Relaxed structures: P4/nmm LaOBr(001) on P4/nmm ThOTe(001)

1 cell of LaOBr(001) on 1 of ThOTe(001), with [010] along [100]; the film is strained by −0.3% and −0.3% in the plane and +0.8% along its normal. The learned potential PET-MAD placed the film on the substrate, for up to three pairs of terminations. DFT then relaxed up to 6 Å on each side of the interface, with the rest of the substrate held and the rest of the film rigid, and the same atoms of each slab alone.

The interface (6 Br, 6 La, 12 O, 6 Te and 6 Th atoms), relaxed in r2SCAN+rVV10:
36
Lattice="4.1307 0 0 0 4.1307 0 0 0 57.6" pbc="T T F"
Te 2.063 0 7.057
Th 4.127 2.065 8.608
O 0 4.13 9.849
O 2.065 2.066 9.85
Th 2.063 0.001 11.117
Te 0 2.065 12.585
Te 2.065 0 14.713
Th 0 2.065 16.202
O 0 0 17.482
O 2.065 2.065 17.482
Th 2.065 0 18.763
Te 0 2.065 20.252
Te 2.065 0 22.38
Th 0 2.065 23.864
O 2.066 2.065 25.138
O 0 4.13 25.138
Th 2.065 4.13 26.411
Te 0 2.064 27.918
Br 2.065 4.128 30.167
La 4.13 2.062 31.671
O 2.065 2.062 32.871
O 0 4.127 32.871
La 2.065 4.127 34.072
Br 0 2.062 35.568
Br 2.065 4.126 37.622
La 0 2.061 39.122
O 2.065 2.062 40.323
O 4.13 4.125 40.324
La 2.065 4.127 41.526
Br 0 2.062 43.026
Br 2.065 4.126 45.079
La 0 2.062 46.575
O 2.071 2.062 47.781
O 0.004 4.128 47.782
La 2.066 4.127 48.983
Br 4.129 2.063 50.577

The strained slab of P4/nmm LaOBr(001) alone (6 Br, 6 La and 6 O atoms), relaxed in r2SCAN+rVV10:
18
Lattice="4.1307 0 0 0 4.1307 0 0 0 33.6" pbc="T T F"
Br 2.063 4.122 6.552
La 4.128 2.058 8.143
O 2.066 2.057 9.343
O 0 4.122 9.343
La 2.063 4.123 10.545
Br 4.128 2.056 12.044
Br 2.063 4.12 14.098
La 4.129 2.055 15.598
O 2.063 2.057 16.799
O 4.128 4.12 16.8
La 2.063 4.122 18.002
Br 4.128 2.056 19.502
Br 2.063 4.12 21.555
La 4.129 2.056 23.051
O 2.068 2.057 24.258
O 0.002 4.122 24.258
La 2.064 4.122 25.459
Br 4.127 2.058 27.053
